Relaxed structures from a DFT study of interstitial Ni inside the layer in free-standing monolayer 1T-SnS2

They can include metastable forms and reference structures, such as a clean host or a free molecule. Learned potentials proposed many of the starting structures, and made any amorphous part.

A slab (NiS72Sn36), relaxed in HSE06:
109
Lattice="21.9573 0 0 -10.9787 19.0156 0 0 0 19" pbc="T T F"
S 20.113 1.102 7.879
S 0.027 4.221 7.949
S 18.272 4.228 7.94
S -1.828 7.395 7.93
S 1.837 7.394 7.943
S 16.462 7.396 7.941
S -3.66 10.563 7.934
S 0.004 10.563 7.933
S 3.665 10.559 7.941
S 14.637 10.558 7.944
S -5.487 13.733 7.934
S -1.828 13.736 7.934
S 1.832 13.734 7.928
S 5.508 13.714 7.942
S 12.798 13.708 7.948
S -3.656 16.908 7.945
S -0.002 16.908 7.941
S 3.65 16.926 7.938
S 7.289 16.891 7.873
S 11.023 16.867 7.884
S 1.803 1.039 8.047
S 5.492 1.065 7.964
S 9.146 1.062 7.953
S 12.797 1.068 7.954
S 16.465 1.059 8.002
S 3.67 4.223 7.963
S 7.32 4.226 7.964
S 10.973 4.228 7.961
S 14.623 4.231 7.954
S 5.494 7.39 7.953
S 9.148 7.391 7.962
S 12.803 7.393 7.952
S 7.325 10.552 7.958
S 10.975 10.551 7.959
S 9.152 13.743 8.02
S -7.306 16.926 7.953
Ni 9.171 17.96 8.791
Sn 20.124 3.132 9.344
Sn 5.526 15.869 9.338
Sn 3.693 0.003 9.431
Sn 7.327 -0.001 9.404
Sn 10.971 0 9.399
Sn 14.604 0.006 9.412
Sn 1.849 3.193 9.428
Sn 5.497 3.174 9.422
Sn 9.148 3.171 9.414
Sn 12.798 3.175 9.414
Sn 16.446 3.199 9.413
Sn -3.657 6.335 9.381
Sn -0.003 6.334 9.383
Sn 3.663 6.345 9.402
Sn 7.32 6.337 9.414
Sn 10.977 6.338 9.413
Sn 14.635 6.346 9.399
Sn -5.487 9.508 9.389
Sn -1.828 9.507 9.381
Sn 1.83 9.509 9.388
Sn 5.486 9.501 9.4
Sn 9.149 9.496 9.418
Sn 12.814 9.5 9.402
Sn 7.309 12.646 9.419
Sn 10.995 12.643 9.422
Sn -7.318 12.679 9.385
Sn -3.658 12.677 9.382
Sn 0.003 12.677 9.381
Sn 3.664 12.683 9.38
Sn -5.491 15.845 9.387
Sn -1.827 15.845 9.389
Sn 1.837 15.846 9.379
Sn 12.78 15.86 9.35
Sn 18.167 0.083 9.582
Sn 9.161 15.692 9.621
Sn 0.132 0.07 9.681
S -1.831 5.256 10.814
S -3.654 8.448 10.833
S -0.002 8.449 10.834
S 3.656 8.455 10.849
S 14.644 8.452 10.85
S -5.486 11.623 10.836
S -1.827 11.62 10.831
S 1.833 11.626 10.832
S -7.338 14.799 10.819
S -3.66 14.786 10.836
S 0.008 14.788 10.833
S 3.687 14.806 10.81
S -1.827 17.954 10.85
S 3.676 2.123 10.881
S 7.326 2.109 10.864
S 10.973 2.11 10.86
S 14.622 2.123 10.866
S 0.002 2.196 10.937
S 18.283 2.179 10.908
S 1.835 5.304 10.859
S 5.489 5.289 10.863
S 9.148 5.282 10.865
S 12.808 5.288 10.86
S 16.462 5.302 10.853
S 7.313 8.448 10.861
S 10.984 8.447 10.862
S 5.476 11.608 10.854
S 9.15 11.601 10.873
S 12.826 11.602 10.859
S 11.04 14.739 10.926
S 7.265 14.752 10.914
S -9.069 17.92 10.943
S 5.433 17.939 10.902
S -5.465 17.952 10.862
S 1.814 17.954 10.852
S 9.148 17.959 11.127

A slab (NiS72Sn36, charge -1, net moment 3 μB), relaxed in r2SCAN+rVV10:
109
Lattice="21.931 0 0 -10.9655 18.9928 0 0 0 19" pbc="T T F"
S 19.806 1.222 7.878
S 10.967 16.548 7.874
S 16.314 1.085 8.042
S 9.101 13.582 8.041
S 3.602 16.891 8.049
S 7.326 16.899 7.966
S 5.546 1.08 8.14
S 9.15 1.068 8.144
S 12.74 1.067 8.115
S 0.041 4.238 8.117
S 14.59 4.249 8.126
S 3.712 4.266 8.139
S 18.236 4.267 8.091
S -1.826 7.388 8.119
S 1.831 7.389 8.128
S 5.504 7.384 8.143
S 16.43 7.395 8.136
S -0.008 10.548 8.115
S 3.648 10.539 8.11
S 7.297 10.504 8.115
S 10.968 10.521 8.125
S 14.622 10.537 8.136
S -3.665 10.553 8.128
S -5.476 13.711 8.12
S -1.841 13.711 8.116
S 1.809 13.702 8.088
S 5.458 13.667 8.051
S 12.808 13.658 8.091
S -7.277 16.923 8.118
S -3.648 16.889 8.128
S -0.019 16.893 8.111
S 1.993 1.145 8.153
S 7.331 4.239 8.163
S 10.96 4.232 8.156
S 9.14 7.375 8.156
S 12.789 7.381 8.152
Ni 9.709 18.269 8.344
Sn 18.132 0.046 9.447
Sn 9.105 15.685 9.446
Sn 20.078 3.181 9.52
Sn 3.639 12.655 9.547
Sn 1.813 15.818 9.547
Sn 5.454 15.812 9.475
Sn 12.793 15.8 9.518
Sn 3.776 0.022 9.602
Sn 7.351 0.004 9.614
Sn 10.957 -0.001 9.6
Sn 5.521 3.189 9.637
Sn 9.149 3.172 9.636
Sn 12.782 3.169 9.612
Sn 16.417 3.185 9.564
Sn 1.905 3.261 9.602
Sn -0.002 6.344 9.584
Sn 7.32 6.339 9.636
Sn 10.966 6.333 9.633
Sn 14.613 6.337 9.616
Sn 18.264 6.34 9.588
Sn 3.677 6.365 9.614
Sn -1.833 9.497 9.59
Sn 1.821 9.499 9.586
Sn 5.477 9.491 9.599
Sn 9.134 9.488 9.612
Sn 12.793 9.49 9.616
Sn 16.444 9.495 9.606
Sn 7.278 12.615 9.55
Sn 10.965 12.629 9.563
Sn 14.621 12.65 9.588
Sn -3.657 12.658 9.59
Sn -0.009 12.657 9.575
Sn -5.473 15.821 9.584
Sn -1.829 15.821 9.586
Sn 3.597 18.991 9.55
Sn 0.349 0.203 9.862
S 9.077 17.911 10.754
S 14.616 2.1 11.047
S 18.249 2.08 10.989
S -1.829 5.262 11.033
S 1.826 11.616 11.041
S 5.458 11.614 11.041
S 9.131 11.613 11.045
S -7.33 14.778 11.033
S 0.002 14.765 11.042
S 3.659 14.77 10.995
S 7.295 14.76 10.964
S 10.93 14.76 10.988
S 1.816 17.922 11.042
S 5.466 17.936 10.964
S 3.687 2.122 11.092
S 7.33 2.111 11.103
S 10.97 2.097 11.089
S 0.013 2.263 11.126
S 1.836 5.324 11.081
S 5.497 5.296 11.102
S 9.14 5.284 11.105
S 12.797 5.277 11.09
S 16.439 5.272 11.063
S -3.658 8.438 11.067
S -0.005 8.438 11.06
S 7.305 8.446 11.089
S 10.962 8.444 11.091
S 14.62 8.438 11.086
S 3.65 8.461 11.076
S -5.483 11.612 11.066
S -1.834 11.609 11.057
S 12.779 11.612 11.062
S -3.657 14.762 11.06
S -8.993 17.88 11.122
S -5.443 17.932 11.081
S -1.81 17.929 11.076

A slab (NiS72Sn36, charge -1, net moment 1 μB), relaxed in r2SCAN+rVV10:
109
Lattice="21.931 0 0 -10.9655 18.9928 0 0 0 19" pbc="T T F"
S 5.495 1.07 7.94
S 9.123 1.071 7.924
S 12.785 1.075 7.923
S 20.09 1.078 7.862
S 0.029 4.204 7.923
S 3.664 4.221 7.94
S 7.312 4.214 7.936
S 10.957 4.229 7.932
S 14.602 4.223 7.923
S 18.252 4.222 7.913
S -1.833 7.391 7.903
S 1.844 7.388 7.917
S 5.478 7.391 7.926
S 9.147 7.392 7.935
S 12.775 7.395 7.923
S 16.454 7.393 7.913
S -3.653 10.541 7.906
S 3.664 10.54 7.915
S 7.317 10.548 7.937
S 10.962 10.537 7.938
S 14.62 10.549 7.92
S 0.004 10.552 7.906
S -5.49 13.725 7.909
S -1.815 13.725 7.905
S 1.823 13.724 7.9
S 5.515 13.705 7.92
S 12.792 13.7 7.932
S -7.293 16.898 7.934
S -3.651 16.89 7.921
S 0 16.88 7.911
S 3.646 16.908 7.911
S 7.288 16.887 7.86
S 11.008 16.861 7.884
S 1.8 1.046 8.026
S 16.42 1.075 7.966
S 9.135 13.75 8.022
Ni 9.156 17.931 8.822
Sn 20.1 3.127 9.336
Sn 5.517 15.855 9.334
Sn 3.697 0.005 9.429
Sn 7.32 0.002 9.396
Sn 10.954 0.003 9.388
Sn 14.576 0.01 9.4
Sn 1.849 3.194 9.423
Sn 5.493 3.174 9.415
Sn 9.136 3.171 9.403
Sn 12.779 3.177 9.401
Sn 16.42 3.204 9.401
Sn -3.651 6.33 9.37
Sn -0.004 6.329 9.376
Sn 3.659 6.341 9.394
Sn 7.311 6.334 9.405
Sn 10.963 6.335 9.402
Sn 14.615 6.345 9.388
Sn -5.478 9.498 9.38
Sn -1.825 9.498 9.372
Sn 1.828 9.5 9.38
Sn 5.479 9.493 9.392
Sn 9.138 9.489 9.412
Sn 12.8 9.492 9.395
Sn 7.299 12.634 9.42
Sn 10.985 12.628 9.426
Sn -7.305 12.665 9.382
Sn -3.651 12.663 9.374
Sn 0.003 12.664 9.37
Sn 3.658 12.671 9.373
Sn -5.48 15.826 9.382
Sn -1.824 15.827 9.379
Sn 1.834 15.83 9.368
Sn 12.773 15.842 9.357
Sn 18.119 0.094 9.553
Sn 0.149 0.07 9.676
Sn 9.155 15.667 9.67
S -1.84 5.248 10.824
S -3.648 8.439 10.841
S -0.005 8.453 10.844
S -5.486 11.605 10.847
S -1.813 11.602 10.84
S 1.819 11.611 10.842
S -7.319 14.78 10.836
S -3.652 14.781 10.847
S 0.01 14.772 10.839
S 3.676 14.802 10.82
S 3.672 2.133 10.894
S 7.319 2.111 10.872
S 10.958 2.122 10.866
S 14.6 2.125 10.87
S 0.004 2.194 10.945
S 18.253 2.184 10.91
S 1.84 5.296 10.87
S 5.472 5.284 10.874
S 9.147 5.274 10.873
S 12.782 5.282 10.866
S 16.451 5.296 10.86
S 3.652 8.447 10.858
S 10.972 8.439 10.87
S 7.301 8.452 10.872
S 14.627 8.455 10.859
S 5.474 11.591 10.867
S 9.13 11.586 10.891
S 12.824 11.583 10.874
S 7.243 14.732 10.942
S -5.444 17.927 10.875
S -1.833 17.93 10.859
S 1.815 17.93 10.859
S 5.41 17.925 10.908
S 11.042 14.724 10.963
S -9.055 17.9 10.965
S 9.142 17.939 11.14

A slab (NiS72Sn36, charge -2), relaxed in r2SCAN+rVV10:
109
Lattice="21.931 0 0 -10.9655 18.9928 0 0 0 19" pbc="T T F"
S 5.501 1.08 7.934
S 9.11 1.082 7.917
S 12.789 1.088 7.917
S 20.085 1.081 7.862
S 0.027 4.196 7.921
S 3.66 4.223 7.937
S 7.308 4.206 7.929
S 10.955 4.233 7.927
S 14.597 4.216 7.919
S 18.25 4.225 7.911
S -1.844 7.398 7.901
S 1.851 7.396 7.914
S 5.465 7.401 7.921
S 9.155 7.403 7.929
S 12.761 7.405 7.918
S 16.462 7.401 7.909
S -3.655 10.529 7.9
S 3.662 10.533 7.91
S 10.96 10.531 7.933
S 0.003 10.554 7.903
S 7.315 10.553 7.932
S 14.62 10.551 7.916
S -5.501 13.733 7.902
S -1.805 13.735 7.898
S 1.813 13.733 7.895
S 5.523 13.716 7.914
S 12.802 13.708 7.926
S -7.293 16.889 7.928
S -3.652 16.892 7.915
S -0.002 16.872 7.905
S 3.644 16.912 7.906
S 7.285 16.897 7.859
S 11.009 16.863 7.885
S 1.788 1.054 8.024
S 16.405 1.087 7.962
S 9.126 13.762 8.019
Ni 9.156 17.936 8.823
Sn 20.097 3.131 9.336
Sn 5.514 15.859 9.33
Sn 3.697 0.006 9.426
Sn 7.319 0.004 9.392
Sn 10.949 0.007 9.384
Sn 14.569 0.015 9.397
Sn 1.847 3.197 9.423
Sn 5.491 3.178 9.412
Sn 9.133 3.175 9.399
Sn 12.774 3.182 9.399
Sn 16.414 3.211 9.401
Sn -3.654 6.334 9.371
Sn -0.006 6.333 9.376
Sn 3.657 6.345 9.393
Sn 7.309 6.338 9.402
Sn 10.96 6.339 9.4
Sn 14.611 6.35 9.387
Sn -5.479 9.501 9.378
Sn -1.826 9.501 9.371
Sn 1.826 9.503 9.379
Sn 5.477 9.497 9.39
Sn 9.137 9.493 9.409
Sn 12.799 9.495 9.393
Sn 7.298 12.638 9.416
Sn 10.986 12.632 9.423
Sn -7.304 12.666 9.379
Sn -3.651 12.665 9.371
Sn 0.001 12.667 9.368
Sn 3.656 12.675 9.37
Sn -5.479 15.828 9.379
Sn -1.825 15.83 9.375
Sn 1.831 15.833 9.365
Sn 12.775 15.843 9.355
Sn 18.111 0.1 9.549
Sn 0.149 0.07 9.677
Sn 9.156 15.673 9.673
S -1.851 5.244 10.826
S -3.649 8.442 10.842
S -0.006 8.468 10.846
S -5.497 11.601 10.848
S -1.803 11.599 10.841
S 1.807 11.609 10.843
S -7.318 14.782 10.835
S -3.651 14.796 10.847
S 0.008 14.776 10.837
S 3.675 14.817 10.82
S 3.67 2.144 10.894
S 7.316 2.114 10.87
S 10.955 2.137 10.866
S 14.595 2.129 10.87
S -0.001 2.196 10.945
S 18.249 2.195 10.908
S 1.847 5.294 10.872
S 5.46 5.281 10.875
S 9.155 5.271 10.873
S 12.769 5.279 10.868
S 16.459 5.296 10.864
S 10.969 8.443 10.869
S 3.651 8.451 10.858
S 7.299 8.469 10.872
S 14.627 8.472 10.861
S 5.482 11.592 10.866
S 9.119 11.587 10.89
S 12.834 11.582 10.874
S 7.24 14.738 10.939
S -5.436 17.923 10.875
S -1.845 17.925 10.858
S 1.821 17.926 10.859
S 5.399 17.925 10.905
S 11.044 14.739 10.965
S -9.064 17.893 10.967
S 9.134 17.944 11.141

A slab (NiS72Sn36), relaxed in HSE06:
109
Lattice="21.9573 0 0 -10.9787 19.0156 0 0 0 19" pbc="T T F"
S 1.973 1.14 7.913
S 19.984 1.139 7.914
S 10.978 16.736 7.914
S 5.491 1.05 8.128
S 16.467 1.049 8.129
S 9.148 1.058 8.122
S 12.81 1.058 8.122
S 3.654 4.231 8.128
S 7.317 4.225 8.124
S 10.979 4.226 8.123
S 14.641 4.225 8.123
S 18.303 4.231 8.127
S 0 4.254 8.111
S -1.831 7.404 8.113
S 1.831 7.404 8.114
S 5.491 7.394 8.122
S 9.149 7.396 8.124
S 12.809 7.396 8.124
S 16.467 7.394 8.121
S -3.661 10.564 8.11
S 0 10.567 8.107
S 3.661 10.564 8.112
S 7.321 10.565 8.123
S 10.979 10.568 8.125
S 14.636 10.565 8.122
S -5.483 13.728 8.115
S -1.828 13.732 8.108
S 1.829 13.732 8.108
S 5.483 13.728 8.116
S 9.142 13.736 8.131
S 12.815 13.735 8.13
S -7.295 16.888 8.112
S -3.651 16.9 8.114
S 0.001 16.904 8.111
S 3.652 16.899 8.115
S 7.295 16.889 8.113
Sn 0.001 -0.001 8.744
Sn 10.979 -0.001 9.568
Sn -1.817 3.195 9.576
Sn 1.817 3.194 9.576
Sn 5.486 3.168 9.574
Sn 9.148 3.17 9.574
Sn 12.81 3.17 9.574
Sn 16.471 3.168 9.574
Sn 7.319 6.338 9.575
Sn 10.979 6.339 9.572
Sn 14.639 6.338 9.574
Sn -3.658 6.35 9.575
Sn 0 6.36 9.571
Sn 3.658 6.35 9.576
Sn -5.488 9.509 9.568
Sn -1.83 9.514 9.56
Sn 1.83 9.514 9.561
Sn 5.488 9.509 9.57
Sn 9.149 9.509 9.576
Sn 12.808 9.509 9.575
Sn -7.308 12.673 9.577
Sn -3.655 12.674 9.561
Sn 0 12.677 9.556
Sn 3.655 12.674 9.562
Sn 7.309 12.673 9.578
Sn 10.979 12.681 9.576
Sn -9.121 15.844 9.578
Sn -5.471 15.836 9.572
Sn -1.824 15.844 9.561
Sn 1.825 15.844 9.561
Sn 5.471 15.836 9.574
Sn 9.121 15.845 9.579
Sn -7.303 18.992 9.576
Sn -3.65 19.009 9.575
Sn 3.651 19.009 9.576
Sn 7.304 18.992 9.578
S 3.634 2.099 10.999
S 7.316 2.113 11.023
S 10.979 2.112 11.021
S 14.641 2.113 11.023
S 18.323 2.099 11
S 0 2.176 11.002
S -1.834 5.317 11.022
S 1.834 5.317 11.023
S 5.487 5.28 11.023
S 9.149 5.283 11.023
S 12.809 5.283 11.022
S 16.47 5.28 11.022
S -3.661 8.462 11.019
S 0 8.468 11.016
S 3.661 8.462 11.02
S 7.318 8.452 11.023
S 10.979 8.451 11.024
S 14.64 8.452 11.022
S -5.48 11.614 11.02
S -1.827 11.622 11.011
S 1.827 11.622 11.011
S 5.481 11.614 11.021
S 9.15 11.624 11.025
S 12.808 11.624 11.024
S -7.291 14.769 11.025
S -3.645 14.782 11.017
S 0 14.787 11.011
S 3.645 14.782 11.018
S 7.291 14.769 11.026
S 10.979 14.819 11.002
S -9.096 17.929 11.002
S -5.457 17.946 11.023
S 5.457 17.946 11.025
S 9.095 17.928 11.005
S -1.82 17.955 11.019
S 1.82 17.956 11.019
Ni 0 0 11.087

A slab (NiS72Sn36, charge +2, net moment 2 μB), relaxed in HSE06:
109
Lattice="21.9573 0 0 -10.9787 19.0156 0 0 0 19" pbc="T T F"
Ni 10.783 18.903 7.566
S 16.429 1.083 8.123
S 20.036 1.164 8.095
S 9.152 13.686 8.124
S 11.026 16.769 8.095
S 7.351 16.921 8.126
S 9.114 1.051 8.236
S 12.783 1.061 8.182
S 7.283 4.205 8.238
S 10.952 4.219 8.198
S 14.616 4.242 8.165
S 18.308 4.263 8.188
S -1.812 7.396 8.247
S 5.467 7.368 8.236
S 9.13 7.375 8.198
S 12.799 7.39 8.185
S 16.467 7.406 8.197
S 7.311 10.54 8.183
S 10.982 10.537 8.165
S -3.652 10.569 8.223
S 0.007 10.563 8.237
S 3.657 10.555 8.219
S 14.647 10.558 8.197
S -5.48 13.749 8.247
S -1.827 13.74 8.237
S 1.832 13.735 8.209
S 5.495 13.733 8.171
S 12.846 13.723 8.189
S -0.009 16.905 8.219
S 3.662 16.907 8.171
S 5.409 1.024 8.33
S 0.037 4.197 8.347
S 3.592 4.172 8.33
S 1.821 7.375 8.281
S -7.326 16.949 8.347
S -3.681 16.905 8.281
S 1.559 0.9 8.584
Sn 18.246 0.021 9.519
Sn 9.142 15.791 9.519
Sn 14.621 0.007 9.611
Sn 12.794 3.174 9.635
Sn 16.432 3.195 9.594
Sn 10.972 6.334 9.645
Sn 14.622 6.345 9.639
Sn 9.146 9.493 9.635
Sn 12.806 9.491 9.639
Sn 10.983 12.632 9.595
Sn 7.317 12.659 9.612
Sn 5.477 15.839 9.609
Sn 10.988 -0.001 9.665
Sn 5.5 3.175 9.72
Sn 9.149 3.17 9.676
Sn 20.074 3.255 9.684
Sn 7.32 6.338 9.677
Sn 3.67 6.379 9.732
Sn 18.271 6.377 9.665
Sn -1.831 9.531 9.688
Sn 1.835 9.534 9.699
Sn 5.493 9.516 9.666
Sn 16.466 9.507 9.662
Sn 14.658 12.635 9.665
Sn -3.641 12.664 9.688
Sn 0.011 12.683 9.68
Sn 3.664 12.682 9.652
Sn -1.805 15.838 9.699
Sn 1.837 15.847 9.652
Sn 12.855 15.757 9.685
Sn -3.619 19.005 9.731
Sn -0.018 6.409 9.755
Sn -5.437 15.795 9.755
Sn 1.815 3.313 9.899
Sn -7.202 18.931 9.9
Sn 0.198 0.114 10.552
S 18.303 2.083 11.028
S 7.356 14.828 11.033
S 10.955 14.81 11.029
S 5.541 17.972 11.033
S 10.983 2.111 11.11
S 14.653 2.111 11.065
S 9.143 5.279 11.117
S 12.804 5.276 11.09
S 16.459 5.268 11.085
S 14.63 8.447 11.1
S -3.668 8.46 11.127
S 7.32 8.456 11.111
S 10.972 8.451 11.091
S -5.486 11.609 11.127
S -1.819 11.627 11.142
S 1.848 11.644 11.132
S 5.51 11.647 11.096
S 9.155 11.634 11.065
S 12.792 11.62 11.086
S 0.029 14.794 11.132
S 3.687 14.806 11.092
S 1.863 17.964 11.096
S 9.142 17.955 11.067
S 3.588 2.071 11.21
S 7.307 2.106 11.161
S -1.86 5.309 11.159
S 5.477 5.275 11.161
S -0.006 8.497 11.174
S 3.673 8.487 11.153
S -7.31 14.75 11.159
S -3.622 14.762 11.174
S -1.792 17.953 11.153
S 1.829 5.385 11.263
S -5.4 17.907 11.263
S -0.062 2.334 11.433
S -8.989 17.795 11.434

A slab (NiS72Sn36, charge +2), relaxed in HSE06:
109
Lattice="21.9573 0 0 -10.9787 19.0156 0 0 0 19" pbc="T T F"
S 16.331 1.175 7.706
S 9.183 13.555 7.706
S 7.377 16.936 7.714
S 12.752 1.082 7.84
S 20.057 1.286 7.816
S 7.314 10.502 7.84
S 5.503 13.713 7.778
S 11.143 16.726 7.816
S 3.649 16.924 7.778
S 9.108 1.057 7.913
S 7.288 4.207 7.924
S 10.948 4.23 7.892
S 14.602 4.277 7.873
S 18.285 4.298 7.915
S 5.469 7.358 7.913
S 9.138 7.366 7.892
S 12.803 7.391 7.908
S 16.463 7.417 7.932
S 3.656 10.546 7.879
S 11.005 10.506 7.873
S 14.655 10.548 7.932
S -3.653 10.568 7.947
S 0.002 10.559 7.928
S -1.833 13.737 7.928
S 1.827 13.731 7.856
S 12.865 13.686 7.915
S -0.017 16.908 7.879
S 5.416 1.035 8.014
S 3.604 4.171 8.014
S -1.816 7.394 7.973
S 1.816 7.375 7.969
S -5.483 13.745 7.973
S -3.684 16.9 7.97
S 0.022 4.195 8.089
S -7.334 16.936 8.089
Ni 10.447 18.708 8.274
S 1.541 0.889 8.41
Sn 18.143 0.138 9.013
Sn 9.191 15.643 9.013
Sn 14.593 0.016 9.234
Sn 7.311 12.629 9.234
Sn 5.503 15.854 9.167
Sn 10.978 0.001 9.331
Sn 12.78 3.182 9.326
Sn 16.404 3.237 9.305
Sn 5.49 9.506 9.331
Sn 9.146 9.477 9.326
Sn 11.006 12.587 9.306
Sn 3.67 12.687 9.286
Sn 1.844 15.849 9.286
Sn 5.51 3.181 9.411
Sn 9.146 3.17 9.366
Sn 20.03 3.271 9.426
Sn 7.319 6.334 9.366
Sn 10.968 6.332 9.358
Sn -3.693 6.394 9.399
Sn 3.672 6.377 9.411
Sn 14.614 6.357 9.372
Sn -5.486 9.509 9.397
Sn -1.824 9.533 9.401
Sn 1.84 9.534 9.377
Sn 12.813 9.477 9.373
Sn -7.288 12.621 9.399
Sn -3.634 12.669 9.402
Sn 0.017 12.687 9.356
Sn 12.848 15.711 9.427
Sn -1.801 15.841 9.377
Sn -3.62 19.006 9.411
Sn -0.008 6.402 9.466
Sn -5.438 15.807 9.466
Sn 1.842 3.293 9.579
Sn -7.205 18.964 9.579
S 9.348 18.074 10.136
Sn 0.456 0.262 10.612
S 7.395 14.844 10.589
S 5.575 17.998 10.59
S 14.636 2.096 10.733
S 18.237 2.071 10.721
S 9.133 11.627 10.733
S 5.514 11.659 10.739
S 3.73 14.83 10.696
S 10.912 14.757 10.721
S 1.876 17.961 10.74
S 7.315 2.108 10.849
S 10.98 2.103 10.793
S 5.483 5.28 10.849
S 9.137 5.275 10.815
S 12.793 5.268 10.806
S 16.444 5.282 10.82
S 10.959 8.444 10.806
S 14.63 8.446 10.84
S 3.681 8.494 10.829
S 7.312 8.457 10.793
S -1.799 11.638 10.844
S 12.797 11.6 10.82
S 1.869 11.659 10.794
S 0.054 14.804 10.794
S -1.782 17.955 10.829
S 3.621 2.09 10.937
S -1.863 5.32 10.894
S 1.856 5.383 10.949
S -3.659 8.47 10.86
S 0.011 8.502 10.875
S -5.472 11.611 10.86
S -7.303 14.741 10.895
S -3.61 14.773 10.875
S -5.388 17.93 10.949
S -0.052 2.459 11.294
S -8.875 17.739 11.294

A slab (NiS72Sn36, charge +1, net moment 1 μB), relaxed in HSE06:
109
Lattice="21.9573 0 0 -10.9787 19.0156 0 0 0 19" pbc="T T F"
Ni 10.832 18.931 7.86
S 5.475 1.049 8.045
S 9.142 1.055 8.036
S 12.796 1.064 8.028
S 16.438 1.081 8.005
S 20.015 1.207 7.957
S 3.646 4.217 8.044
S 7.315 4.223 8.031
S 10.971 4.227 8.038
S 14.621 4.242 8.036
S 18.272 4.276 8.042
S 5.485 7.39 8.036
S 9.146 7.388 8.038
S 10.985 10.541 8.037
S 3.661 10.565 8.038
S 7.32 10.55 8.029
S 1.834 13.736 8.038
S 5.5 13.74 8.021
S 9.156 13.696 8.006
S 12.839 13.686 8.043
S 11.053 16.73 7.958
S 0.001 16.904 8.039
S 3.67 16.908 8.021
S 7.365 16.929 8.013
S 1.777 1.026 8.147
S -0.003 4.213 8.088
S -1.829 7.4 8.066
S 1.822 7.393 8.055
S 12.806 7.393 8.051
S 16.459 7.408 8.059
S 14.645 10.55 8.06
S -3.659 10.565 8.064
S 0.001 10.567 8.055
S -5.485 13.732 8.067
S -1.827 13.734 8.055
S -7.332 16.906 8.089
S -3.665 16.897 8.056
Sn 18.268 0.034 9.422
Sn 9.163 15.804 9.423
Sn 10.981 0 9.486
Sn 14.626 0.008 9.468
Sn 1.84 3.216 9.52
Sn 5.5 3.176 9.48
Sn 9.148 3.169 9.487
Sn 12.796 3.173 9.489
Sn 16.437 3.192 9.475
Sn 20.075 3.234 9.493
Sn 7.319 6.338 9.487
Sn 10.972 6.335 9.497
Sn 14.626 6.344 9.508
Sn -0.004 6.371 9.522
Sn 3.666 6.355 9.492
Sn 18.276 6.368 9.512
Sn -5.49 9.507 9.518
Sn -1.827 9.52 9.512
Sn 1.835 9.521 9.5
Sn 5.491 9.509 9.486
Sn 9.146 9.495 9.489
Sn 12.807 9.494 9.509
Sn 10.983 12.639 9.477
Sn 14.653 12.644 9.513
Sn -3.647 12.673 9.513
Sn 0.009 12.682 9.502
Sn 3.664 12.682 9.483
Sn 7.319 12.662 9.468
Sn -5.463 15.827 9.523
Sn -1.816 15.844 9.501
Sn 1.837 15.848 9.483
Sn 5.49 15.847 9.466
Sn 12.838 15.768 9.495
Sn -7.274 19.002 9.521
Sn -3.642 19.013 9.493
Sn 0.06 0.035 10.292
S 3.639 2.101 10.939
S 7.307 2.109 10.938
S 10.973 2.109 10.939
S 14.638 2.112 10.93
S 18.293 2.109 10.914
S 5.48 5.274 10.937
S 9.137 5.275 10.941
S 12.798 5.276 10.949
S 7.312 8.448 10.939
S 10.968 8.445 10.949
S 3.664 8.458 10.945
S 1.843 11.631 10.947
S 5.497 11.631 10.931
S 9.147 11.621 10.931
S 0.016 14.796 10.948
S 3.677 14.8 10.929
S 7.341 14.806 10.9
S 10.973 14.787 10.916
S -1.822 17.96 10.946
S 1.843 17.961 10.931
S 5.514 17.971 10.9
S -1.838 5.298 10.966
S 1.834 5.3 10.965
S 16.459 5.279 10.954
S 14.633 8.448 10.966
S -3.657 8.459 10.969
S 0.006 8.467 10.967
S -5.481 11.618 10.97
S -1.819 11.627 10.963
S 12.801 11.614 10.955
S -7.31 14.775 10.968
S -3.643 14.788 10.968
S 9.049 17.902 11.035
S -5.472 17.955 10.966
S -0.026 2.28 11.139
S -9.017 17.853 11.14
